Relaxed structures from a DFT study of W at the coincidence interface of Ru(0001) with Ti-terminated TiN(111)

They can include metastable forms and reference structures, such as a clean host or a free molecule. Learned potentials proposed many of the starting structures, and made any amorphous part.

A periodic cell (N39Ru95Ti52W), relaxed in r2SCAN with the first 42 atoms held:
187
Lattice="10.8172 0 0 -5.4086 9.368 0 5.4086 -3.1227 22.3658" pbc="T T T"
N 11.245 -1.65 18.346
N 12.058 1.209 18.323
N 4.123 1.935 18.346
N 9.988 3.342 18.346
N 8.332 -2.351 18.398
N 14.12 -0.964 18.357
N 6.186 -0.238 18.398
N 9.146 0.509 18.357
N 7.038 2.648 18.37
N 2.091 4.081 18.357
N 4.997 4.837 18.37
N 7.913 5.509 18.37
N 0.021 6.216 18.398
Ti 4.906 -1.505 19.528
Ti 7.875 -0.608 19.528
Ti 10.822 0.037 19.503
Ti 2.873 0.724 19.503
Ti 5.772 1.468 19.542
Ti 11.661 2.865 19.503
Ti 6.649 4.332 19.535
Ti 9.567 5.004 19.542
Ti 1.758 5.74 19.528
Ti 4.608 6.523 19.542
Ti 12.869 -2.195 19.551
Ti 8.705 2.208 19.551
Ti 3.782 3.613 19.551
Ru 5.323 3.512 21.736
Ru 8.022 3.593 21.736
Ru 6.603 5.89 21.736
Ru 10.685 -1.152 21.754
Ru 13.416 -1.059 21.762
Ru 3.972 1.2 21.754
Ru 6.758 1.179 21.762
Ru 9.415 1.167 21.762
Ru 12.058 1.209 21.77
Ru 2.526 3.518 21.762
Ru 10.7 3.578 21.754
Ru 3.865 5.813 21.762
Ru 9.325 6.002 21.762
Ru 8.022 -1.197 21.864
Ru 5.342 -1.083 21.864
Ru 1.175 5.907 21.864
Ru 5.275 0.409 1.529
Ru 7.974 0.439 1.533
Ru 3.95 2.764 1.548
Ru 6.636 2.769 1.519
Ru -0.085 5.109 1.532
Ru 2.61 5.132 1.528
Ru 5.296 5.125 1.519
Ru 8.008 5.107 1.522
Ru -1.46 7.429 1.532
Ru 1.239 7.457 1.504
Ru 3.933 7.486 1.533
Ru 2.588 0.402 1.583
Ru 10.679 0.448 1.588
Ru 1.265 2.785 1.582
Ru 9.356 2.784 1.55
Ru 6.636 7.455 1.55
Ru 6.637 -0.36 3.639
Ru 5.298 1.983 3.643
Ru 7.994 2.002 3.638
Ru -1.463 4.346 3.646
Ru 3.947 4.337 3.642
Ru 6.644 4.335 3.642
Ru -2.821 6.67 3.645
Ru -0.108 6.677 3.646
Ru 2.58 6.685 3.635
Ru 5.287 6.677 3.639
Ru 1.229 -0.362 3.664
Ru 3.949 -0.369 3.653
Ru 9.328 -0.347 3.665
Ru -0.122 2.011 3.664
Ru 2.602 1.991 3.669
Ru 1.25 4.352 3.653
Ru 2.589 0.423 5.79
Ru 5.295 0.431 5.819
Ru 10.69 0.444 5.794
Ru 7.982 0.451 5.811
Ru 1.242 2.785 5.789
Ru 3.959 2.774 5.81
Ru 6.647 2.783 5.816
Ru 9.337 2.797 5.81
Ru -0.118 5.127 5.821
Ru 2.598 5.121 5.818
Ru 5.293 5.113 5.819
Ru 7.986 5.119 5.819
Ru 3.931 7.45 5.812
Ru 6.627 7.445 5.813
Ru -1.477 7.45 5.82
Ru 1.236 7.463 5.821
Ru 3.931 -0.354 7.911
Ru 12.036 -0.362 7.883
Ru 6.64 -0.349 7.947
W 9.34 -0.347 7.947
Ru 2.603 1.98 7.878
Ru 5.315 1.99 7.931
Ru 8.013 2.032 7.935
Ru 10.699 2.038 7.882
Ru 1.245 4.34 7.91
Ru 3.946 4.313 7.93
Ru 9.341 4.366 7.934
Ru -0.127 6.69 7.944
Ru 2.571 6.665 7.946
Ru 5.28 6.661 7.939
Ru 7.963 6.686 7.936
Ru 6.642 4.336 7.96
Ru 2.538 0.392 9.97
Ru 10.679 0.513 9.988
Ru 1.301 2.771 9.965
Ru 5.274 0.365 10.066
Ru 7.984 0.465 10.099
Ru 3.962 2.671 10.065
Ru 6.682 2.783 10.096
Ru 9.424 2.859 10.079
Ru 2.59 5.088 10.075
Ru 5.268 5.075 10.095
Ru -0.051 5.153 10.07
Ru 7.966 5.159 10.094
Ru -1.5 7.476 10.078
Ru 1.236 7.47 10.077
Ru 3.88 7.488 10.094
Ru 6.529 7.497 10.08
Ti 5.019 -1.435 12.33
Ti 7.897 -0.751 12.341
Ti 10.828 -0.111 12.314
Ti 2.99 0.792 12.305
Ti 5.845 1.487 12.282
Ti 8.705 2.138 12.301
Ti 0.73 2.919 12.307
Ti 3.736 3.658 12.293
Ti 6.655 4.33 12.298
Ti 9.519 5.048 12.282
Ti 1.64 5.793 12.333
Ti 4.593 6.448 12.289
Ti 7.529 7.193 12.293
N 12.524 -0.471 13.437
N 10.382 1.64 13.441
N 2.464 2.441 13.435
N 9.565 -1.219 13.489
N 4.593 0.255 13.477
N 7.467 0.942 13.49
N 5.39 3.15 13.464
N 8.303 3.824 13.467
N 0.392 4.578 13.478
N 3.311 5.316 13.492
N 6.262 6.011 13.466
N -1.64 6.724 13.489
N 1.244 7.451 13.513
Ti 12.061 1.205 14.635
Ti 11.239 -1.679 14.674
Ti 3.331 -0.955 14.666
Ti 6.225 -0.238 14.683
Ti 9.146 0.483 14.673
Ti 4.151 1.937 14.671
Ti 7.051 2.637 14.678
Ti 9.974 3.36 14.673
Ti 2.072 4.091 14.667
Ti 4.987 4.827 14.678
Ti 7.916 5.521 14.677
Ti 0.002 6.242 14.683
Ti 2.91 6.981 14.687
N 12.904 -2.16 15.912
N 4.987 -1.439 15.937
N 7.895 -0.713 15.938
N 10.816 0.004 15.9
N 2.907 0.73 15.898
N 5.808 1.451 15.923
N 8.722 2.161 15.912
N 11.64 2.886 15.899
N 3.736 3.62 15.912
N 6.651 4.33 15.918
N 9.565 5.039 15.924
N 1.661 5.772 15.938
N 4.58 6.498 15.926
Ti 6.65 -1.915 17.2
Ti 9.564 -1.19 17.169
Ti 12.486 -0.471 17.152
Ti 4.564 0.247 17.168
Ti 7.471 0.969 17.164
Ti 10.392 1.678 17.152
Ti 2.482 2.418 17.153
Ti 5.386 3.138 17.158
Ti 8.315 3.831 17.157
Ti 0.412 4.567 17.17
Ti 3.329 5.3 17.163
Ti 6.25 6.022 17.158
Ti 9.151 6.721 17.163

A periodic cell (N39Ru95Ti52W), relaxed in r2SCAN with the first 42 atoms held:
187
Lattice="10.8172 0 0 -5.4086 9.368 0 5.4086 -3.1227 22.3658" pbc="T T T"
N 11.245 -1.65 18.346
N 12.058 1.209 18.323
N 4.123 1.935 18.346
N 9.988 3.342 18.346
N 8.332 -2.351 18.398
N 14.12 -0.964 18.357
N 6.186 -0.238 18.398
N 9.146 0.509 18.357
N 7.038 2.648 18.37
N 2.091 4.081 18.357
N 4.997 4.837 18.37
N 7.913 5.509 18.37
N 0.021 6.216 18.398
Ti 4.906 -1.505 19.528
Ti 7.875 -0.608 19.528
Ti 10.822 0.037 19.503
Ti 2.873 0.724 19.503
Ti 5.772 1.468 19.542
Ti 11.661 2.865 19.503
Ti 6.649 4.332 19.535
Ti 9.567 5.004 19.542
Ti 1.758 5.74 19.528
Ti 4.608 6.523 19.542
Ti 12.869 -2.195 19.551
Ti 8.705 2.208 19.551
Ti 3.782 3.613 19.551
Ru 5.323 3.512 21.736
Ru 8.022 3.593 21.736
Ru 6.603 5.89 21.736
Ru 10.685 -1.152 21.754
Ru 13.416 -1.059 21.762
Ru 3.972 1.2 21.754
Ru 6.758 1.179 21.762
Ru 9.415 1.167 21.762
Ru 12.058 1.209 21.77
Ru 2.526 3.518 21.762
Ru 10.7 3.578 21.754
Ru 3.865 5.813 21.762
Ru 9.325 6.002 21.762
Ru 8.022 -1.197 21.864
Ru 5.342 -1.083 21.864
Ru 1.175 5.907 21.864
Ru 5.274 0.407 1.529
Ru 7.97 0.437 1.529
Ru 3.947 2.764 1.547
Ru 6.633 2.766 1.521
Ru 9.352 2.783 1.548
Ru -0.088 5.108 1.532
Ru 2.607 5.132 1.532
Ru 5.293 5.125 1.52
Ru 8.006 5.105 1.521
Ru -1.464 7.429 1.532
Ru 1.234 7.455 1.504
Ru 3.931 7.482 1.532
Ru 2.583 0.401 1.586
Ru 10.679 0.446 1.587
Ru 1.262 2.783 1.584
Ru 6.631 7.454 1.551
Ru 3.946 -0.378 3.643
Ru 6.634 -0.358 3.646
Ru 9.319 -0.353 3.645
Ru 5.295 1.981 3.643
Ru 7.984 1.995 3.642
Ru -1.467 4.342 3.645
Ru 3.942 4.335 3.643
Ru 6.639 4.33 3.642
Ru -2.82 6.669 3.639
Ru -0.114 6.672 3.647
Ru 2.58 6.682 3.646
Ru 5.27 6.676 3.641
Ru 1.221 -0.361 3.68
Ru -0.122 2.008 3.664
Ru 2.591 1.99 3.664
Ru 1.244 4.35 3.655
Ru 2.584 0.424 5.789
Ru 5.285 0.426 5.818
Ru 7.978 0.439 5.818
Ru 10.67 0.435 5.792
Ru 1.234 2.779 5.792
Ru 3.948 2.768 5.81
Ru 6.638 2.779 5.819
Ru 9.329 2.793 5.808
Ru -0.129 5.122 5.821
Ru 2.589 5.115 5.819
Ru 5.284 5.108 5.818
Ru 7.979 5.117 5.817
Ru 6.619 7.435 5.805
Ru -1.488 7.45 5.821
Ru 1.225 7.457 5.823
Ru 3.923 7.453 5.819
Ru 3.924 -0.362 7.924
Ru 9.31 -0.354 7.92
W 12.014 -0.357 7.91
Ru 6.633 -0.343 7.941
Ru 2.589 1.984 7.885
Ru 5.301 1.984 7.933
Ru 8 2.014 7.931
Ru 10.69 2.034 7.885
Ru 1.232 4.334 7.912
Ru 3.936 4.307 7.93
Ru 9.326 4.362 7.93
Ru 5.243 6.649 7.938
Ru -0.144 6.686 7.944
Ru 2.572 6.665 7.944
Ru 7.962 6.681 7.936
Ru 6.63 4.336 7.961
Ru 2.491 0.377 10.007
Ru 10.627 0.515 9.988
Ru 1.279 2.76 9.973
Ru 5.268 0.363 10.069
Ru 7.973 0.451 10.074
Ru 3.952 2.669 10.067
Ru 6.673 2.778 10.094
Ru 9.406 2.863 10.069
Ru 2.575 5.085 10.073
Ru 5.253 5.061 10.096
Ru -0.068 5.151 10.068
Ru 7.953 5.155 10.097
Ru -1.518 7.47 10.09
Ru 1.216 7.463 10.061
Ru 3.858 7.499 10.082
Ru 6.516 7.476 10.092
Ti 5.023 -1.43 12.333
Ti 7.9 -0.746 12.333
Ti 10.87 -0.107 12.305
Ti 3.008 0.798 12.311
Ti 5.85 1.487 12.283
Ti 8.7 2.136 12.29
Ti 0.737 2.918 12.311
Ti 3.744 3.66 12.294
Ti 6.657 4.333 12.299
Ti 9.525 5.049 12.286
Ti 1.646 5.799 12.327
Ti 4.6 6.456 12.287
Ti 7.535 7.196 12.3
N 12.539 -0.47 13.45
N 10.388 1.641 13.433
N 2.471 2.443 13.437
N 9.575 -1.213 13.478
N 4.6 0.255 13.486
N 7.474 0.943 13.49
N 5.394 3.152 13.466
N 8.309 3.823 13.465
N 0.397 4.581 13.476
N 3.316 5.32 13.488
N 6.267 6.012 13.466
N -1.634 6.727 13.491
N 1.25 7.455 13.511
Ti 12.068 1.209 14.64
Ti 11.244 -1.677 14.676
Ti 3.337 -0.954 14.672
Ti 6.233 -0.235 14.683
Ti 9.154 0.483 14.664
Ti 4.157 1.94 14.673
Ti 7.057 2.639 14.677
Ti 9.976 3.36 14.672
Ti 2.076 4.096 14.666
Ti 4.991 4.83 14.679
Ti 7.919 5.521 14.678
Ti 0.008 6.244 14.683
Ti 2.914 6.983 14.684
N 12.906 -2.16 15.914
N 4.992 -1.438 15.938
N 7.899 -0.712 15.936
N 10.82 0.006 15.9
N 2.91 0.732 15.901
N 5.812 1.452 15.924
N 8.725 2.161 15.91
N 11.643 2.887 15.898
N 3.739 3.622 15.912
N 6.654 4.33 15.918
N 9.569 5.039 15.923
N 1.664 5.774 15.936
N 4.583 6.5 15.924
Ti 6.652 -1.915 17.199
Ti 9.565 -1.189 17.168
Ti 12.487 -0.471 17.153
Ti 4.566 0.247 17.169
Ti 7.474 0.97 17.163
Ti 10.393 1.678 17.151
Ti 2.483 2.418 17.153
Ti 5.388 3.138 17.158
Ti 8.317 3.832 17.156
Ti 0.414 4.567 17.169
Ti 3.331 5.301 17.163
Ti 6.252 6.022 17.158
Ti 9.153 6.72 17.165

A periodic cell (N39Ru95Ti52W), relaxed in r2SCAN with the first 42 atoms held:
187
Lattice="10.8172 0 0 -5.4086 9.368 0 5.4086 -3.1227 22.3658" pbc="T T T"
N 11.245 -1.65 18.346
N 12.058 1.209 18.323
N 4.123 1.935 18.346
N 9.988 3.342 18.346
N 8.332 -2.351 18.398
N 14.12 -0.964 18.357
N 6.186 -0.238 18.398
N 9.146 0.509 18.357
N 7.038 2.648 18.37
N 2.091 4.081 18.357
N 4.997 4.837 18.37
N 7.913 5.509 18.37
N 0.021 6.216 18.398
Ti 4.906 -1.505 19.528
Ti 7.875 -0.608 19.528
Ti 10.822 0.037 19.503
Ti 2.873 0.724 19.503
Ti 5.772 1.468 19.542
Ti 11.661 2.865 19.503
Ti 6.649 4.332 19.535
Ti 9.567 5.004 19.542
Ti 1.758 5.74 19.528
Ti 4.608 6.523 19.542
Ti 12.869 -2.195 19.551
Ti 8.705 2.208 19.551
Ti 3.782 3.613 19.551
Ru 5.323 3.512 21.736
Ru 8.022 3.593 21.736
Ru 6.603 5.89 21.736
Ru 10.685 -1.152 21.754
Ru 13.416 -1.059 21.762
Ru 3.972 1.2 21.754
Ru 6.758 1.179 21.762
Ru 9.415 1.167 21.762
Ru 12.058 1.209 21.77
Ru 2.526 3.518 21.762
Ru 10.7 3.578 21.754
Ru 3.865 5.813 21.762
Ru 9.325 6.002 21.762
Ru 8.022 -1.197 21.864
Ru 5.342 -1.083 21.864
Ru 1.175 5.907 21.864
Ru 5.278 0.407 1.532
Ru 7.976 0.438 1.532
Ru 3.952 2.764 1.547
Ru 6.64 2.767 1.521
Ru 9.359 2.783 1.548
Ru -0.082 5.108 1.531
Ru 2.614 5.133 1.529
Ru 5.299 5.125 1.52
Ru 8.011 5.106 1.52
Ru -1.458 7.428 1.528
Ru 1.241 7.455 1.502
Ru 3.936 7.482 1.531
Ru 6.639 7.454 1.548
Ru 2.59 0.402 1.583
Ru 10.685 0.447 1.585
Ru 1.268 2.783 1.583
Ru 3.953 -0.371 3.649
Ru 6.646 -0.357 3.643
Ru 9.334 -0.348 3.648
Ru 5.305 1.98 3.638
Ru 7.997 1.996 3.645
Ru -1.457 4.345 3.641
Ru 3.952 4.336 3.643
Ru 6.649 4.335 3.638
Ru -2.814 6.668 3.642
Ru -0.103 6.672 3.641
Ru 2.592 6.682 3.642
Ru 5.289 6.674 3.642
Ru 1.235 -0.36 3.668
Ru -0.113 2.005 3.666
Ru 2.608 1.988 3.67
Ru 1.257 4.351 3.653
Ru 2.599 0.421 5.788
Ru 5.304 0.436 5.81
Ru 7.998 0.441 5.817
Ru 10.7 0.445 5.784
Ru 1.253 2.782 5.793
Ru 3.97 2.771 5.812
Ru 6.65 2.781 5.807
Ru 9.357 2.794 5.796
Ru -0.11 5.122 5.816
Ru 2.608 5.118 5.821
Ru 5.301 5.107 5.817
Ru 7.995 5.118 5.811
Ru -1.469 7.446 5.811
Ru 3.937 7.446 5.805
Ru 6.64 7.44 5.806
Ru 1.249 7.45 5.804
Ru 3.946 -0.36 7.901
Ru 6.655 -0.357 7.93
Ru 12.04 -0.357 7.87
Ru 9.369 -0.347 7.898
Ru 2.622 1.976 7.88
Ru 5.328 1.983 7.931
Ru 8.027 2.022 7.934
Ru 10.713 2.023 7.884
Ru 1.257 4.339 7.912
Ru 3.96 4.309 7.934
Ru 9.351 4.362 7.927
Ru -0.116 6.684 7.931
Ru 2.595 6.673 7.949
Ru 5.28 6.662 7.925
Ru 7.975 6.682 7.931
Ru 6.652 4.336 7.951
Ru 2.565 0.383 9.96
W 8.023 0.497 9.998
Ru 10.713 0.515 9.977
Ru 1.31 2.765 9.964
Ru 5.291 0.355 10.083
Ru 3.983 2.66 10.07
Ru 6.684 2.783 10.104
Ru 9.461 2.875 10.075
Ru 2.602 5.106 10.076
Ru 5.279 5.087 10.101
Ru -0.038 5.156 10.068
Ru 7.975 5.152 10.09
Ru 1.236 7.434 10.066
Ru -1.478 7.466 10.066
Ru 3.883 7.495 10.075
Ru 6.536 7.499 10.065
Ti 5.013 -1.433 12.332
Ti 10.811 -0.1 12.309
Ti 2.98 0.795 12.303
Ti 5.845 1.489 12.291
Ti 8.69 2.139 12.312
Ti 0.721 2.915 12.307
Ti 3.73 3.657 12.292
Ti 6.65 4.332 12.307
Ti 9.516 5.051 12.283
Ti 1.631 5.79 12.336
Ti 4.591 6.447 12.293
Ti 7.522 7.194 12.287
Ti 7.884 -0.756 12.381
N 12.513 -0.471 13.432
N 10.373 1.642 13.445
N 2.458 2.442 13.435
N 9.558 -1.222 13.492
N 4.583 0.258 13.48
N 7.46 0.943 13.511
N 5.383 3.153 13.469
N 8.3 3.826 13.47
N 0.386 4.577 13.479
N 3.308 5.315 13.493
N 6.26 6.014 13.467
N -1.646 6.727 13.488
N 1.234 7.449 13.519
Ti 12.055 1.205 14.636
Ti 11.232 -1.677 14.673
Ti 3.322 -0.956 14.665
Ti 6.215 -0.236 14.694
Ti 9.141 0.483 14.681
Ti 4.144 1.939 14.671
Ti 7.047 2.637 14.683
Ti 9.969 3.361 14.674
Ti 2.068 4.09 14.667
Ti 4.981 4.828 14.681
Ti 7.912 5.525 14.678
Ti -0.002 6.243 14.684
Ti 2.903 6.977 14.694
N 12.9 -2.158 15.912
N 4.982 -1.439 15.939
N 7.891 -0.714 15.943
N 10.814 0.004 15.902
N 2.902 0.731 15.898
N 5.803 1.453 15.926
N 8.719 2.162 15.917
N 11.638 2.886 15.899
N 3.733 3.62 15.913
N 6.649 4.331 15.919
N 9.562 5.04 15.925
N 1.657 5.771 15.94
N 4.578 6.498 15.927
Ti 6.648 -1.914 17.203
Ti 9.564 -1.19 17.171
Ti 12.484 -0.47 17.152
Ti 4.561 0.247 17.17
Ti 7.469 0.97 17.167
Ti 10.391 1.678 17.153
Ti 2.48 2.418 17.153
Ti 5.383 3.139 17.159
Ti 8.313 3.831 17.159
Ti 0.411 4.567 17.169
Ti 3.328 5.3 17.164
Ti 6.25 6.022 17.158
Ti 9.15 6.722 17.164

A slab (N39Ru95Ti52W, net moment 8.2 μB), relaxed in r2SCAN with the first 42 atoms held:
187
Lattice="10.8172 0 0 -5.4086 9.368 0 0 0 33.02" pbc="T T F"
N 9.146 0.509 12.517
N 1.241 1.209 12.483
N 4.123 1.935 12.506
N 7.038 2.648 12.53
N -0.829 3.342 12.506
N 2.091 4.081 12.517
N 4.997 4.837 12.53
N -2.904 5.509 12.53
N 5.836 7.718 12.506
N -2.106 8.404 12.517
N 0.021 6.216 12.559
N 2.923 7.017 12.559
N 0.777 9.129 12.559
Ti 0.005 0.037 13.664
Ti 2.873 0.724 13.664
Ti 5.772 1.468 13.702
Ti 8.705 2.208 13.712
Ti 0.844 2.865 13.664
Ti 3.782 3.613 13.712
Ti 6.649 4.331 13.696
Ti -1.25 5.003 13.702
Ti 1.758 5.74 13.688
Ti 4.608 6.523 13.702
Ti -3.357 7.173 13.712
Ti -0.503 7.863 13.688
Ti 2.466 8.76 13.688
Ru 1.241 1.209 15.93
Ru 3.972 1.2 15.915
Ru 6.758 1.179 15.923
Ru 9.415 1.167 15.922
Ru 2.525 3.518 15.922
Ru 5.323 3.512 15.897
Ru -0.117 3.578 15.915
Ru 8.022 3.593 15.897
Ru 3.865 5.813 15.923
Ru 6.602 5.89 15.897
Ru -1.492 6.002 15.923
Ru 5.276 8.216 15.915
Ru -2.811 8.309 15.922
Ru 1.175 5.907 16.024
Ru 2.613 8.171 16.024
Ru -0.067 8.285 16.024
Ti 10.809 0.005 6.503
Ti 2.908 0.73 6.503
Ti 5.819 1.448 6.503
Ti 8.728 2.169 6.502
Ti 0.823 2.893 6.503
Ti 3.737 3.613 6.502
Ti 6.649 4.332 6.5
Ti -1.256 5.054 6.503
Ti 1.656 5.774 6.507
Ti 4.568 6.493 6.503
Ti -3.334 7.213 6.502
Ti -0.422 7.935 6.507
Ti 2.488 8.654 6.507
N 4.57 0.247 7.622
N 7.479 0.968 7.622
N -0.425 1.689 7.617
N 2.49 2.412 7.617
N 5.4 3.132 7.618
N 8.313 3.849 7.619
N 0.41 4.572 7.622
N 3.322 5.296 7.622
N 6.236 6.013 7.619
N -1.669 6.731 7.622
N 1.241 7.454 7.626
N 4.153 8.175 7.622
N -3.75 8.894 7.617
Ti 9.143 0.492 8.828
Ti 1.242 1.209 8.821
Ti 4.154 1.928 8.83
Ti 7.062 2.65 8.828
Ti -0.838 3.372 8.83
Ti 2.078 4.093 8.828
Ti 4.987 4.816 8.829
Ti -2.917 5.53 8.829
Ti -0.003 6.252 8.837
Ti 2.905 6.978 8.837
Ti 5.816 7.695 8.83
Ti -2.088 8.41 8.828
Ti 0.823 9.133 8.837
N 10.809 0.006 10.069
N 2.907 0.728 10.069
N 5.812 1.45 10.081
N 8.722 2.167 10.074
N 0.824 2.892 10.069
N 3.738 3.619 10.075
N 6.649 4.332 10.078
N -1.253 5.047 10.081
N 1.66 5.777 10.089
N 4.573 6.498 10.081
N -3.329 7.209 10.075
N -0.421 7.93 10.089
N 2.484 8.656 10.089
Ti 4.563 0.242 11.334
Ti 7.467 0.97 11.333
Ti -0.428 1.681 11.323
Ti 2.484 2.419 11.323
Ti 5.387 3.138 11.325
Ti 8.315 3.835 11.325
Ti 0.416 4.57 11.335
Ti 3.329 5.304 11.332
Ti 6.247 6.022 11.325
Ti -1.666 6.72 11.333
Ti 4.151 8.183 11.334
Ti -3.742 8.895 11.323
Ti 1.241 7.454 11.361
Ru -0.11 2.001 18.047
Ru 2.599 1.982 18.048
Ru 6.647 4.333 18.033
Ru -4.181 9.014 18.048
Ru 5.326 1.984 18.052
Ru 8.019 2.009 18.053
Ru 1.228 4.333 18.076
Ru 3.949 4.306 18.053
Ru -1.476 4.362 18.052
Ru 2.587 6.647 18.111
Ru -2.844 6.682 18.053
Ru -0.135 6.691 18.111
Ru 5.274 6.651 18.053
Ru -1.46 9.025 18.076
Ru 1.264 9.026 18.11
Ru 3.948 9.007 18.075
Ru 1.238 1.209 20.173
Ru 3.95 1.213 20.162
Ru 6.659 1.224 20.175
Ru 9.356 1.21 20.16
Ru 2.589 3.547 20.16
Ru 5.302 3.549 20.164
Ru -0.12 3.555 20.162
Ru 7.998 3.559 20.164
Ru -1.484 5.896 20.175
Ru 1.231 5.889 20.197
Ru 3.95 5.875 20.175
Ru 6.641 5.888 20.164
Ru -2.82 8.239 20.16
Ru -0.114 8.244 20.197
Ru 2.599 8.231 20.196
Ru 5.295 8.228 20.162
Ru -0.123 1.998 22.323
Ru 2.599 1.995 22.323
Ru 5.293 1.99 22.331
Ru 8.003 1.992 22.332
Ru -1.466 4.334 22.332
Ru 1.236 4.324 22.328
Ru 3.939 4.328 22.332
Ru 6.645 4.333 22.325
Ru -2.823 6.68 22.332
Ru -0.12 6.674 22.336
Ru 2.591 6.672 22.336
Ru 5.292 6.676 22.332
Ru -4.174 9.007 22.322
Ru -1.476 9.022 22.328
Ru 1.238 9.022 22.335
Ru 3.949 9.022 22.328
W 1.236 1.21 24.502
Ru 3.952 1.204 24.477
Ru 6.645 1.215 24.472
Ru 9.339 1.202 24.477
Ru -0.115 3.564 24.477
Ru 2.587 3.566 24.476
Ru 5.294 3.553 24.47
Ru 7.996 3.553 24.469
Ru -1.472 5.892 24.472
Ru 1.236 5.89 24.469
Ru 3.945 5.892 24.472
Ru 6.645 5.893 24.469
Ru -2.808 8.231 24.477
Ru -0.119 8.239 24.468
Ru 2.593 8.238 24.469
Ru 5.282 8.231 24.477
Ru -0.124 1.996 26.533
Ru 2.598 1.997 26.533
Ru 5.305 1.988 26.517
Ru 7.988 1.986 26.517
Ru -1.468 4.345 26.517
Ru 1.235 4.342 26.522
Ru 3.944 4.344 26.517
Ru 6.646 4.334 26.518
Ru -2.809 6.669 26.517
Ru -0.117 6.676 26.511
Ru 2.59 6.673 26.511
Ru 5.286 6.668 26.517
Ru -4.17 9.007 26.533
Ru -1.459 9.014 26.521
Ru 1.24 9.019 26.511
Ru 3.934 9.012 26.522
